Relaxed surfaces of CsTe20Sc16 (C2/m)

Miller indices refer to the conventional cell with roughly a = 21.5 Å, b = 4.1 Å, c = 26.5 Å, beta = 116.8°. A slab's termination, or an adsorbate's site, needn't be the most stable one. Unless it was free, the lattice is the bulk crystal's, which may come from another functional.

A (31-1) slab (3 Cs, 48 Sc and 60 Te atoms), relaxed in r2SCAN+rVV10:
111
Lattice="12.4165 0 0 0.1086 23.6512 0 0 0 27.5884" pbc="T T F"
Te 10.4 3.627 8.052
Te 2.229 3.232 8.238
Te 6.159 3.299 8.236
Te 2.014 9.749 8.81
Te 6.335 9.748 8.778
Te 10.385 9.869 8.844
Sc 4.279 1.368 9.421
Te 6.218 16.537 9.386
Te 10.375 16.537 9.397
Te 2.083 16.645 9.406
Sc 0.1 4.47 9.638
Sc 8.318 4.388 9.723
Sc 4.157 4.631 9.706
Cs 10.46 0.134 9.782
Sc 8.332 8.144 10.024
Te 6.336 23.103 9.994
Sc 12.426 8.171 10.071
Sc 4.198 8.36 10.082
Te 2.23 23.308 10.202
Sc 0.084 11.304 10.295
Sc 8.261 11.295 10.268
Sc 4.118 14.894 10.646
Sc 8.268 14.863 10.615
Sc 12.48 14.92 10.646
Te 2.118 6.336 10.933
Te 6.249 6.278 10.946
Te 10.384 6.254 10.937
Sc 4.172 18.03 10.937
Sc 8.314 18.021 10.911
Sc 12.42 18.096 10.944
Te 2.107 13.013 11.444
Sc 4.322 21.798 11.402
Te 6.181 12.971 11.473
Te 10.378 12.99 11.479
Te 4.209 2.783 11.939
Te 12.426 2.769 11.873
Te 8.341 2.689 11.951
Te 6.258 19.692 12.044
Te 10.339 19.763 11.96
Te 2.124 19.784 12.103
Te 8.3 9.534 12.522
Te 4.12 9.64 12.545
Te 0.089 9.58 12.567
Sc 2.06 0.923 12.831
Te 4.141 16.241 13.137
Te 8.293 16.23 13.12
Te 12.416 16.315 13.135
Sc 2.062 4.348 13.18
Sc 10.379 4.305 13.207
Sc 6.322 4.227 13.285
Sc 6.179 7.775 13.504
Sc 10.393 7.777 13.505
Sc 2.165 7.788 13.556
Te 12.406 22.891 13.65
Sc 6.226 11.121 13.795
Sc 10.373 11.108 13.794
Cs 8.354 22.94 13.794
Te 4.302 22.99 13.939
Sc 2.018 14.442 14.032
Sc 6.205 14.452 14.083
Sc 10.42 14.455 14.085
Sc 10.277 18.002 14.303
Sc 2.12 17.882 14.409
Sc 6.22 17.925 14.381
Te 4.183 5.915 14.454
Te 0.041 5.989 14.452
Te 8.306 6 14.469
Sc 2.122 21.307 14.758
Te 0.062 12.589 15.044
Te 4.093 12.65 15.021
Te 8.299 12.696 15.066
Te 2.058 2.446 15.485
Te 10.341 2.538 15.544
Te 6.26 2.466 15.629
Te 12.39 19.446 15.65
Te 8.258 19.541 15.637
Te 4.172 19.461 15.715
Te 2.076 9.216 16.145
Te 6.221 9.24 16.109
Te 10.418 9.258 16.116
Sc 12.276 0.432 16.187
Sc 4.179 4.134 16.645
Te 10.35 15.951 16.642
Sc 8.285 4.209 16.677
Sc 12.427 4.199 16.652
Te 2.065 15.894 16.656
Te 6.214 15.976 16.651
Sc 0.065 7.336 16.942
Sc 4.119 7.31 16.942
Sc 8.331 7.367 16.973
Sc 4.098 10.926 17.293
Sc 8.338 10.935 17.321
Te 2.061 22.573 17.386
Sc 12.401 13.87 17.506
Sc 4.173 14.058 17.518
Sc 8.267 14.085 17.564
Te 10.372 22.777 17.594
Cs 6.139 22.096 17.806
Sc 12.442 17.599 17.882
Sc 8.281 17.842 17.865
Sc 4.082 17.759 17.95
Te 2.099 5.585 18.183
Te 6.224 5.693 18.192
Te 10.381 5.692 18.203
Sc 12.32 20.862 18.168
Te 6.214 12.36 18.744
Te 2.168 12.48 18.778
Te 10.263 12.481 18.81
Te 10.44 18.931 19.353
Te 1.953 18.997 19.351
Te 6.199 18.602 19.536

A (31-4) slab (4 Cs, 64 Sc and 80 Te atoms), relaxed in r2SCAN+rVV10 with the first 83 atoms held:
148
Lattice="12.4165 0 0 -6.1484 25.0035 0 0 0 32.2904" pbc="T T F"
Te -4.181 21.486 12.686
Te 0.004 21.47 12.72
Te 4.156 21.466 12.729
Te -2.061 24.999 12.732
Cs 0 0 12.763
Te 8.329 0.004 12.793
Te 2.112 3.537 12.796
Te 6.264 3.533 12.805
Te 10.449 3.518 12.84
Sc 4.147 5.506 13.344
Sc 1.993 16.221 13.277
Sc 6.205 16.246 13.313
Sc -2.004 16.304 13.334
Sc 0.078 5.479 13.397
Sc 8.396 5.397 13.452
Te 10.396 7.546 13.914
Te 2.129 7.577 13.91
Te 4.166 11.147 13.884
Te 8.303 11.112 13.896
Te 0.08 11.152 13.916
Te 6.274 7.468 13.952
Sc 6.214 13.107 14.445
Sc 0.04 23.97 14.397
Sc 4.142 2.247 14.511
Sc -2.032 13.11 14.463
Te 0.017 15.069 15.023
Te 4.102 15.065 14.992
Te 8.296 15.105 15.012
Te 2.053 18.64 14.998
Te -2.092 18.749 14.955
Te 6.203 18.671 14.994
Sc 4.105 20.738 15.511
Sc -4.214 20.82 15.456
Sc 6.187 9.913 15.574
Sc -2.023 9.971 15.595
Sc 2.189 9.996 15.631
Sc 0.036 20.711 15.563
Te 2.002 1.209 16.115
Cs 10.331 1.213 16.145
Te -2.081 22.683 16.103
Te 2.07 22.68 16.112
Te 6.15 22.699 16.068
Te 6.243 1.218 16.175
Te 4.178 4.747 16.188
Te 8.363 4.731 16.222
Te 0.026 4.751 16.179
Sc 2.061 6.72 16.727
Sc -0.093 17.434 16.66
Sc -4.09 17.517 16.717
Sc 4.12 17.46 16.696
Sc 6.31 6.61 16.834
Sc 10.408 6.692 16.78
Te 4.188 8.681 17.335
Te 0.044 8.79 17.292
Te 8.31 8.759 17.297
Te 6.217 12.325 17.279
Te -2.005 12.365 17.298
Te 2.08 12.361 17.267
Sc 4.103 0.18 17.78
Sc 4.128 14.32 17.827
Sc 8.299 14.323 17.846
Sc 2.057 3.46 17.893
Te -4.177 19.963 18.338
Te -2.069 16.283 18.406
Te 2.016 16.278 18.375
Te 6.21 16.318 18.394
Te -0.033 19.853 18.381
Te 4.117 19.884 18.376
Sc 6.117 22.033 18.839
Sc -2.05 21.924 18.946
Sc 2.019 21.951 18.893
Sc 4.101 11.126 18.956
Sc 0.104 11.209 19.014
Sc 8.308 11.184 18.977
Te -0.084 2.422 19.498
Cs 8.245 2.427 19.528
Te -4.167 23.897 19.485
Te -0.015 23.893 19.494
Te 4.064 23.912 19.451
Te 4.158 2.431 19.558
Te 6.278 5.945 19.605
Te 2.092 5.96 19.571
Te 10.357 5.964 19.561
Te -2.058 16.221 8.21
Te 6.204 16.21 8.202
Te 2.081 16.327 8.173
Sc -4.133 18.242 8.959
Sc -0.01 18.302 8.952
Sc 4.161 18.28 8.984
Te -2.083 20.205 9.236
Te 0.533 24.292 9.231
Te 6.226 20.187 9.257
Te 2.093 20.292 9.318
Sc 0.052 15.242 9.99
Sc 4.11 15.214 9.997
Sc 8.264 15.171 9.986
Te 6.334 9.724 10.437
Te -2.031 9.88 10.441
Te 2.042 9.756 10.47
Sc 1.918 22.734 11.041
Sc 8.262 11.78 11.125
Sc 0.085 11.793 11.152
Sc 6.245 1.012 11.31
Te 2.1 13.842 11.518
Te -2.04 13.843 11.573
Te 6.179 13.818 11.567
Te -4.127 17.47 11.698
Te 4.137 17.477 11.702
Te -0.017 17.555 11.676
Sc -2.147 19.625 12.046
Sc 6.224 19.577 12.076
Sc 0.034 8.832 12.239
Sc 8.319 8.784 12.228
Sc 4.215 8.935 12.201
Sc 2.1 19.511 12.18
Sc 2.061 18.602 20.05
Sc -0.001 7.926 20.121
Sc -2.12 18.498 20.085
Sc 6.193 18.649 20.061
Sc 4.227 7.845 20.227
Sc 8.294 7.876 20.216
Te 2.105 9.894 20.62
Te -2.044 9.956 20.589
Te 6.222 9.968 20.594
Te 4.13 13.591 20.715
Te 8.327 13.616 20.723
Te -0.016 13.594 20.769
Sc 1.976 1.389 20.948
Sc 2.005 15.639 21.137
Sc 0.181 4.732 21.231
Sc 6.245 15.652 21.163
Te 0.053 17.681 21.823
Te 4.125 17.552 21.85
Te -4.241 17.708 21.854
Sc -2.028 12.221 22.288
Sc 2.027 12.211 22.31
Sc 6.239 12.272 22.311
Cs 5.384 3.982 22.863
Te -0.016 7.137 22.984
Te 1.632 3.123 23.062
Te 8.258 7.226 23.057
Te 4.128 7.333 23.093
Sc -2.082 9.162 23.305
Sc 6.242 9.246 23.336
Sc 2.026 9.2 23.351
Te -0.023 11.138 24.14
Te 4.137 11.243 24.091
Te 8.304 11.234 24.103

A (31-3) slab (3 Cs, 48 Sc and 60 Te atoms), relaxed in r2SCAN+rVV10 with the first 51 atoms held:
111
Lattice="12.4165 0 0 -4.0627 24.0294 0 0 0 29.199" pbc="T T F"
Te 4.192 5.647 12.312
Sc 2.015 10.869 12.399
Sc 6.222 10.923 12.428
Sc 10.435 10.943 12.467
Te -0.069 16.051 12.548
Te 4.125 16.088 12.573
Te 8.262 16.051 12.58
Te 6.153 19.704 13.031
Sc 6.237 7.51 13.14
Sc 10.306 7.545 13.091
Te -2.118 19.59 13.058
Te 2.031 19.621 13.058
Sc -0.069 0.922 13.213
Sc 2.139 7.421 13.182
Sc 10.302 4.154 13.787
Sc 4.031 21.684 13.818
Te 4.139 9.484 13.942
Te 8.289 9.515 13.942
Sc -0.067 21.595 13.86
Sc 8.281 21.56 13.909
Te 0.017 9.401 13.97
Te 2.046 13.017 14.427
Te -2.091 13.054 14.42
Te 6.24 13.054 14.452
Sc 8.152 18.162 14.533
Sc -0.052 18.182 14.572
Sc 4.155 18.236 14.601
Te -2.101 23.432 14.729
Te 6.164 23.437 14.72
Te 1.978 23.458 14.689
Te 8.161 2.9 15.23
Te -0.014 2.9 15.29
Cs 4.074 2.9 15.26
Sc -0.043 14.915 15.251
Sc 4.128 14.915 15.269
Te 2.106 6.372 15.831
Te 6.186 6.398 15.791
Te 10.337 6.393 15.8
Sc -0.07 11.594 15.919
Sc 4.137 11.648 15.948
Sc 8.349 11.668 15.987
Te -2.155 16.776 16.068
Te 2.039 16.813 16.093
Te 6.176 16.776 16.1
Sc 8.221 8.27 16.611
Te -0.054 20.346 16.578
Te 8.212 20.315 16.577
Te 4.068 20.429 16.55
Sc 10.262 1.647 16.733
Sc 0.053 8.146 16.702
Sc 4.151 8.235 16.659
Te 0.915 2.025 8.244
Te -0.046 18.787 9.449
Te 4.113 18.773 9.441
Te 8.232 18.887 9.425
Sc 1.932 0.289 10.1
Sc 2.068 20.655 10.438
Sc 6.111 20.718 10.423
Sc 0.256 3.433 10.525
Sc -2.101 20.673 10.452
Te 0.06 12.13 10.811
Te 8.239 12.138 10.877
Te 4.128 12.283 10.855
Te 0.02 22.641 10.96
Te 4.08 22.617 11.04
Sc 2.016 17.546 11.105
Sc -2.162 17.566 11.116
Sc 6.234 17.593 11.129
Te 8.219 22.678 11.128
Te 10.388 2.248 11.6
Cs 6.487 2.287 11.671
Sc 2.002 14.059 11.795
Sc 6.271 14.057 11.82
Te 2.253 2.223 12.043
Te -0.043 5.896 11.989
Te 8.345 5.829 12.123
Sc 8.388 4.945 17.246
Sc 6.174 22.332 17.347
Sc -2.14 22.448 17.338
Sc 1.987 22.542 17.307
Te 10.351 10.129 17.384
Te 2.048 10.21 17.364
Te 6.207 10.224 17.368
Te -0.037 13.788 18.01
Te 4.16 13.818 18.023
Sc -2.111 18.836 18.032
Sc 2.023 18.875 18.049
Te 8.241 13.787 18.057
Sc 6.125 18.712 18.065
Te 4.172 23.979 18.344
Te 8.156 24.014 18.367
Te -0.105 23.962 18.473
Sc -2.161 15.749 18.717
Sc 2.076 15.766 18.744
Te 10.059 3.515 18.834
Cs 1.423 3.575 18.896
Te 8.228 7.105 19.337
Te -0.01 7.173 19.436
Te 4.107 7.162 19.382
Sc 2.073 12.239 19.376
Sc 6.229 12.215 19.368
Sc 10.281 12.179 19.374
Te -0.046 17.556 19.675
Te 4.005 17.706 19.704
Te 8.303 17.682 19.668
Sc 6.164 9.037 19.934
Sc 10.319 9.015 19.974
Sc 2.067 9.072 19.962
Te 8.248 10.861 21.032
Te -0.022 10.956 20.997
Te 4.129 10.968 21.013

A (40-1) slab (3 Cs, 48 Sc and 60 Te atoms), relaxed in r2SCAN+rVV10 with the first 29 atoms held:
111
Lattice="4.1551 0 0 2.0775 48.8059 0 0 0 33.4551" pbc="T T F"
Te 4.155 3.763 14.946
Sc 4.155 12.511 14.908
Sc 2.078 43.853 15.01
Te 4.155 21.348 15.118
Te 2.078 7.275 15.209
Te 4.155 38.68 15.163
Sc 2.078 23.394 15.851
Sc 2.078 40.632 15.882
Sc 4.155 9.218 15.964
Sc 2.078 2.634 16.571
Te 2.078 11.212 16.586
Sc 2.078 19.948 16.648
Te 4.155 25.209 16.565
Te 4.155 42.558 16.636
Cs 2.078 28.66 16.728
Te 4.155 14.763 16.819
Sc 2.078 37.373 16.808
Sc 4.155 5.881 16.884
Te 4.155 32.111 16.89
Te 2.078 46.109 16.869
Sc 4.155 48.102 17.491
Sc 2.078 16.689 17.573
Sc 2.078 33.926 17.604
Te 4.155 1.24 18.246
Te 4.155 18.641 18.292
Te 4.155 35.973 18.337
Sc 2.078 13.468 18.445
Te 2.078 4.752 18.509
Sc 4.155 44.81 18.547
Te 4.155 19.381 8.133
Sc 2.078 42.157 8.863
Sc 2.078 21.263 9.141
Te 4.155 23.212 9.544
Te 4.155 40.508 9.567
Te 2.078 26.742 9.741
Sc 2.078 18.173 9.829
Te 2.078 44.721 9.836
Te 4.155 12.839 9.921
Te 4.155 30.414 10.066
Sc 2.078 14.729 10.806
Sc 4.155 46.542 10.948
Sc 2.078 32.223 11.046
Te 4.155 16.726 11.324
Sc 4.155 25.638 11.328
Sc 4.155 43.038 11.348
Te 4.155 6.522 11.372
Te 4.155 34.191 11.402
Te 2.078 48.435 11.379
Sc 2.078 28.843 11.635
Te 2.078 37.736 11.641
Sc 2.078 11.715 11.691
Te 2.078 20.268 11.79
Cs 2.078 3.192 11.864
Sc 4.155 22.287 12.303
Sc 4.155 39.625 12.379
Sc 2.078 8.03 12.463
Te 2.078 24.222 13.049
Te 4.155 10.168 13.095
Te 2.078 41.665 13.057
Sc 4.155 36.462 13.236
Te 4.155 27.731 13.294
Sc 4.155 18.95 13.379
Te 4.155 45.216 13.43
Te 2.078 13.922 13.5
Te 2.078 31.148 13.616
Sc 2.078 47.251 14.134
Sc 4.155 33.088 14.169
Te 2.078 0.311 14.797
Te 2.078 17.637 14.858
Te 2.078 35.118 14.873
Te 2.078 22.203 18.582
Te 2.078 39.684 18.597
Te 4.155 8.204 18.658
Sc 2.078 10.069 19.321
Sc 4.155 24.233 19.286
Te 2.078 26.173 19.84
Te 4.155 12.105 20.025
Te 2.078 43.399 19.955
Sc 4.155 38.371 20.076
Sc 4.155 20.858 20.219
Te 4.155 29.589 20.161
Te 2.078 15.655 20.398
Te 2.078 33.099 20.406
Te 4.155 47.153 20.36
Sc 4.155 0.485 20.992
Sc 4.155 17.696 21.076
Sc 4.155 35.034 21.152
Cs 4.155 5.323 21.592
Te 2.078 37.052 21.665
Te 2.078 19.585 21.814
Sc 2.078 28.478 21.82
Sc 2.078 45.605 21.764
Te 2.078 1.992 22.083
Te 2.078 8.886 22.076
Sc 4.155 14.282 22.107
Te 4.155 23.13 22.053
Sc 4.155 31.683 22.127
Te 4.155 40.595 22.131
Sc 2.078 25.098 22.409
Sc 4.155 10.779 22.507
Sc 2.078 42.592 22.649
Te 4.155 26.907 23.389
Te 4.155 44.482 23.534
Te 2.078 12.599 23.619
Sc 2.078 39.147 23.627
Te 2.078 30.578 23.715
Te 4.155 16.813 23.888
Te 4.155 34.109 23.911
Sc 2.078 36.058 24.314
Sc 2.078 15.164 24.592
Te 4.155 37.94 25.322

A (11-2) slab (3 Cs, 48 Sc and 60 Te atoms), relaxed in r2SCAN+rVV10:
111
Lattice="10.938 0 0 -2.2443 24.2669 0 0 0 29.019" pbc="T T F"
Te -1.427 16.944 8.168
Te 3.111 20.273 8.248
Te 2.348 9.814 8.56
Sc 0.692 18.908 8.69
Te 1.735 24.181 8.996
Te 3.016 13.914 9.439
Sc 0.73 15.513 9.39
Te 5.601 17.081 9.421
Te -0.943 20.826 9.721
Te 2.624 3.622 9.812
Sc 4.596 8.625 9.804
Te 9.455 10.344 9.77
Sc 7.854 18.887 9.78
Te 6.948 6.901 10.014
Sc 0.966 11.966 10.034
Sc 3.648 22.528 10.074
Cs 0.272 0.234 10.296
Sc 7.94 15.768 10.456
Sc 4.667 5.32 10.587
Sc 4.085 19.203 10.735
Sc 0.836 8.916 10.797
Te 6.262 21.063 10.835
Te 1.612 17.628 11.022
Sc 4.469 1.657 11.086
Te 9.571 3.728 11.206
Te 5.538 10.745 11.271
Sc 7.95 12.248 11.336
Te -0.746 14.065 11.286
Sc 3.919 15.799 11.503
Te 6.967 0.372 11.714
Sc 0.937 5.176 11.65
Te 3.052 7.285 11.736
Sc 7.859 9.003 11.89
Te 8.64 17.822 12.303
Sc -0.103 19.752 12.3
Te 2.352 21.258 12.251
Te 6.287 14.383 12.479
Sc 8.005 5.565 12.622
Te 1.711 10.996 12.602
Te 5.564 3.925 12.845
Te -0.682 7.464 12.814
Sc 0.094 16.275 13.06
Te 2.982 0.649 13.241
Sc 4.066 9.423 13.441
Te 4.687 18.062 13.411
Sc 7.01 19.971 13.486
Te -1.607 21.649 13.736
Te 8.677 11.158 13.842
Te 2.415 14.687 13.782
Sc 0.043 12.991 13.913
Sc 3.19 23.577 13.933
Te 6.368 7.737 14.129
Te 1.639 4.253 14.211
Sc 3.933 6.044 14.183
Sc 7.009 16.58 14.37
Cs 10.149 0.994 14.51
Sc 0.106 9.675 14.649
Sc 3.182 20.212 14.836
Te 5.476 22.003 14.808
Te 0.748 18.518 14.89
Sc 3.925 2.678 15.086
Sc 7.072 13.264 15.106
Te 4.7 11.569 15.238
Te 9.376 15.097 15.177
Te 8.722 4.606 15.283
Sc 0.105 6.284 15.533
Te 2.428 8.193 15.608
Sc 3.049 16.832 15.578
Te 6.378 1.339 15.778
Sc 7.021 9.981 15.959
Te 7.797 18.791 16.205
Te 1.552 22.331 16.174
Te 5.404 15.259 16.417
Sc -0.889 20.69 16.397
Te 0.828 11.872 16.541
Sc 7.218 6.503 16.719
Te 9.414 8.433 16.716
Te 4.763 4.997 16.768
Sc -0.744 17.252 17.13
Te 2.392 1.617 17.306
Te 4.064 18.97 17.283
Sc 6.179 21.079 17.369
Sc 3.196 10.456 17.516
Te 7.861 12.19 17.733
Sc -0.834 14.007 17.683
Te 1.577 15.51 17.748
Te 8.483 22.527 17.813
Sc 4.89 0.331 17.933
Te 5.503 8.627 17.997
Te 0.854 5.192 18.184
Sc 6.279 17.339 18.222
Sc 3.03 7.052 18.284
Sc 2.448 20.935 18.432
Sc -0.825 10.487 18.563
Cs 9.088 1.754 18.723
Sc 3.467 3.727 18.945
Sc 6.149 14.289 18.985
Te 0.167 19.354 19.005
Sc 10.2 7.368 19.239
Te 8.598 15.911 19.249
Sc 2.519 17.63 19.215
Te 4.492 22.633 19.207
Te 8.058 5.43 19.298
Te 1.514 9.174 19.598
Sc 6.385 10.742 19.629
Te 4.099 12.341 19.58
Te 5.38 2.075 20.023
Sc 6.424 7.347 20.329
Te 4.767 16.442 20.459
Te 4.004 5.982 20.771
Te 8.543 9.311 20.851

A (10-1) slab (2 Cs, 32 Sc and 40 Te atoms), relaxed in r2SCAN+rVV10 with the first 53 atoms held:
74
Lattice="4.1551 0 0 0 25.4401 0 0 0 38.2482" pbc="T T F"
Te 2.078 24.098 12.444
Sc 2.078 11.367 12.483
Sc 0 22.211 13.041
Sc 0 3.635 13.099
Te 0 16.555 13.384
Te 2.078 20.085 13.516
Sc 2.078 14.512 13.74
Te 2.078 8.89 14.069
Te 0 12.473 14.245
Sc 0 6.851 14.573
Te 0 1.278 14.797
Te 2.078 4.808 14.929
Sc 2.078 17.728 15.214
Sc 2.078 24.592 15.272
Sc 0 9.996 15.83
Te 0 22.705 15.87
Sc 2.078 2.356 16.582
Te 2.078 15.123 16.645
Te 0 18.729 16.888
Sc 0 13.08 17.107
Te 0 7.566 17.393
Te 2.078 11.061 17.603
Sc 2.078 5.608 17.756
Te 2.078 25.36 18.125
Te 0 3.555 18.292
Sc 0 16.298 18.446
Cs 2.078 21.363 19.124
Sc 0 0.988 19.802
Te 0 13.731 19.957
Te 2.078 17.366 20.123
Sc 2.078 11.678 20.492
Te 2.078 6.225 20.645
Te 0 9.72 20.855
Sc 0 4.206 21.142
Te 0 23.996 21.36
Te 2.078 2.163 21.603
Sc 2.078 14.929 21.667
Sc 0 7.289 22.418
Te 0 20.021 22.378
Sc 2.078 18.134 22.976
Sc 2.078 24.998 23.034
Te 2.078 12.478 23.319
Te 0 16.007 23.451
Sc 0 10.435 23.675
Te 0 4.812 24.004
Te 2.078 8.396 24.179
Sc 2.078 2.773 24.508
Te 2.078 22.641 24.732
Te 0 0.731 24.864
Sc 0 13.651 25.149
Sc 0 20.515 25.207
Sc 2.078 5.919 25.765
Te 2.078 18.628 25.805
Te 0 4.111 8.101
Cs 0 0.401 9.511
Sc 2.078 4.775 9.81
Te 2.078 17.882 9.922
Te 0 10.249 10.679
Sc 0 15.874 10.674
Te 2.078 13.87 10.87
Sc 2.078 8.326 11.306
Te 2.078 2.538 11.521
Te 0 6.227 11.574
Sc 0 18.916 11.738
Sc 0 23.844 26.514
Te 0 11.002 26.603
Te 2.078 14.682 26.781
Sc 2.078 8.935 26.95
Te 2.078 3.428 27.37
Sc 0 1.425 27.579
Te 0 7.013 27.571
Te 2.078 24.871 28.319
Sc 2.078 12.396 28.463
Te 0 12.19 30.231

A (312) slab (4 Cs, 64 Sc and 80 Te atoms), relaxed in r2SCAN+rVV10 with the first 82 atoms held:
148
Lattice="12.4165 0 0 -6.0508 26.9452 0 0 0 32.9514" pbc="T T F"
Sc -1.826 26.476 13.147
Sc 2.272 26.571 13.173
Sc 6.341 26.629 13.159
Sc 10.385 7.342 13.344
Sc 6.214 7.354 13.329
Sc 4.207 15.013 13.515
Sc 8.276 15.07 13.501
Sc -0.042 15.165 13.527
Te -1.859 23.952 14.468
Te 2.221 23.997 14.454
Te 6.372 23.988 14.457
Te 2.08 4.737 14.624
Te 6.217 4.705 14.605
Te 10.411 4.717 14.648
Sc 4.251 21.857 14.61
Te 4.139 12.327 14.722
Te 8.288 12.35 14.743
Sc 4.101 2.653 14.805
Te -0.006 12.431 14.777
Sc 0.104 2.665 14.906
Sc 8.308 2.675 14.863
Sc 1.993 10.282 14.907
Sc 6.205 10.271 14.95
Cs -1.977 19.946 14.906
Te 6.352 19.926 14.929
Te 2.11 19.966 14.883
Te 2.103 0.516 15.036
Sc -2.004 10.293 15.007
Te 6.225 0.597 15.07
Te 10.375 0.62 15.09
Te 0.017 8.209 15.188
Te 4.102 8.23 15.164
Te 8.296 8.241 15.208
Sc 4.211 18.035 15.203
Te -2.095 15.94 15.345
Te 2.09 15.904 15.356
Te 6.242 15.895 15.359
Sc -3.912 24.726 16.286
Sc 0.186 24.822 16.312
Sc 4.255 24.879 16.297
Sc 4.128 5.604 16.468
Sc 8.299 5.593 16.483
Sc 6.19 13.32 16.64
Sc 2.121 13.263 16.654
Sc -2.128 13.416 16.666
Te -3.945 22.202 17.607
Te 0.135 22.247 17.593
Te 4.287 22.238 17.596
Te 4.131 2.955 17.744
Sc 2.165 20.107 17.748
Te -0.006 2.988 17.763
Te 8.326 2.967 17.787
Sc 2.015 0.903 17.944
Te 2.053 10.577 17.861
Te 6.203 10.6 17.882
Te -2.092 10.681 17.915
Sc 6.222 0.925 18.001
Sc 10.435 0.915 18.044
Sc -0.093 8.532 18.046
Cs -4.063 18.196 18.045
Te 0.025 18.216 18.022
Sc 4.12 8.522 18.089
Sc 8.326 8.544 18.146
Te 4.266 18.176 18.068
Te 6.383 25.711 18.175
Te -1.912 25.792 18.209
Te 2.238 25.815 18.229
Te 2.016 6.48 18.303
Te 6.21 6.492 18.346
Te 10.348 6.459 18.327
Sc 2.126 16.285 18.342
Te 4.156 14.145 18.498
Te 0.004 14.154 18.494
Te 8.236 14.19 18.484
Sc 6.419 22.976 19.425
Sc 2.17 23.129 19.436
Sc -1.899 23.072 19.451
Sc 6.213 3.843 19.622
Sc 2.043 3.854 19.607
Sc 0.036 11.513 19.793
Sc 4.105 11.571 19.779
Sc 8.203 11.666 19.805
Te 8.386 1.614 8.247
Sc 6.486 1.28 10.228
Sc 10.203 1.307 10.318
Sc 0.039 8.919 10.728
Sc 6.26 16.595 10.853
Te -0.012 6.245 11.27
Te 4.221 6.405 11.33
Te 4.336 25.641 11.29
Te 0.229 25.685 11.281
Te 8.299 6.463 11.427
Te -4.006 25.779 11.358
Te 6.222 13.949 11.454
Te -3.903 21.566 11.497
Te -2.03 14.112 11.557
Te 2.041 14.197 11.607
Te 4.378 21.715 11.687
Sc 6.6 23.575 11.667
Te 4.186 2.285 11.763
Te 0.041 2.396 11.826
Sc 6.225 4.456 11.776
Cs 0.353 22.001 11.768
Sc 2.275 4.445 11.894
Sc 10.274 4.4 11.853
Te 2.178 10.011 11.941
Te -3.944 17.642 11.938
Te -2.104 9.998 12.025
Te 6.22 10.052 11.997
Sc 0.04 12.111 11.99
Sc 4.063 12.086 11.966
Sc 8.352 12.053 11.985
Te 8.272 2.377 12.064
Te 4.175 17.731 12.177
Sc 6.443 19.811 12.192
Sc -0.066 18.331 20.759
Te 2.202 20.411 20.775
Te 2.115 1.199 20.926
Te 4.155 8.819 20.888
Te 6.207 1.145 20.954
Te 10.25 1.185 21.011
Te -2.096 20.5 21.014
Sc 6.337 26.031 20.961
Sc -1.975 26.089 20.966
Sc 2.314 26.056 20.986
Sc 2.153 6.796 21.098
Sc 10.153 6.752 21.058
Te -0.03 8.801 21.125
Sc 6.203 6.741 21.176
Te 8.242 8.912 21.188
Cs 6.024 16.141 21.183
Sc -0.223 14.566 21.285
Te 1.999 16.427 21.264
Te 4.336 23.945 21.345
Te -4.01 24.03 21.394
Te 4.129 4.733 21.524
Te -2.136 16.576 21.455
Te 0.155 24.193 21.497
Te 8.207 4.791 21.622
Te -2.034 12.363 21.593
Te 0.023 4.952 21.681
Te 2.041 12.5 21.662
Te 6.147 12.457 21.67
Sc 0.117 21.547 22.098
Sc -0.028 2.278 22.223
Sc 2.224 9.89 22.634
Sc 5.941 9.916 22.723
Te 4.041 9.583 24.705

A (100) slab (2 Cs, 32 Sc and 40 Te atoms), relaxed in r2SCAN+rVV10 with the first 59 atoms held:
74
Lattice="4.1551 0 0 0 26.3362 0 0 0 38.3566" pbc="T T F"
Te 0 17.548 12.404
Te 0 6.394 12.73
Sc 0 11.943 12.656
Te 2.078 25.189 12.662
Sc 2.078 19.584 12.765
Te 2.078 14.02 12.874
Sc 0 0.984 12.958
Te 0 21.639 13.086
Te 2.078 2.95 13.253
Sc 0 8.852 14.214
Sc 2.078 16.597 14.253
Sc 2.078 5.606 14.546
Sc 0 24.197 14.507
Te 0 11.508 15.507
Te 2.078 19.155 15.674
Sc 2.078 13.475 15.802
Te 0 0.438 15.886
Te 2.078 8.065 16.03
Sc 0 21.21 15.995
Sc 2.078 2.515 16.104
Te 0 15.605 16.098
Te 2.078 23.247 16.356
Te 0 4.569 16.462
Sc 0 18.197 17.544
Sc 2.078 25.831 17.787
Te 2.078 13.054 18.659
Te 0 20.794 18.855
Te 2.078 2.152 19.038
Sc 0 14.974 19.002
Cs 0 9.639 19.178
Te 2.078 17.125 19.318
Sc 0 4.303 19.355
Te 0 24.82 19.502
Te 2.078 6.223 19.697
Sc 2.078 19.783 20.57
Sc 0 1.081 20.813
Te 0 14.708 21.895
Te 2.078 22.367 22.001
Te 0 3.673 22.259
Te 2.078 11.213 22.327
Sc 2.078 16.762 22.253
Sc 0 24.404 22.361
Te 0 18.839 22.471
Sc 2.078 5.803 22.554
Te 2.078 0.123 22.683
Te 0 7.769 22.85
Sc 2.078 13.671 23.811
Sc 0 21.417 23.85
Sc 2.078 2.68 24.103
Sc 0 10.426 24.143
Te 2.078 16.327 25.104
Te 0 23.974 25.271
Sc 0 18.294 25.399
Te 2.078 5.257 25.483
Te 0 12.884 25.626
Sc 2.078 26.029 25.592
Sc 0 7.334 25.701
Te 2.078 20.424 25.694
Te 0 1.73 25.953
Sc 0 21.264 8.782
Te 0 23.954 9.261
Te 2.078 19.819 9.836
Te 0 1.554 9.982
Sc 2.078 25.938 9.968
Cs 2.078 4.713 10.104
Sc 2.078 22.63 11.098
Te 2.078 9.954 12.208
Te 2.078 9.302 26.133
Sc 2.078 22.991 27.252
Te 0 17.773 28.275
Sc 2.078 19.659 28.403
Te 2.078 25.803 28.517
Te 0 21.686 29.095
Sc 0 24.368 29.577
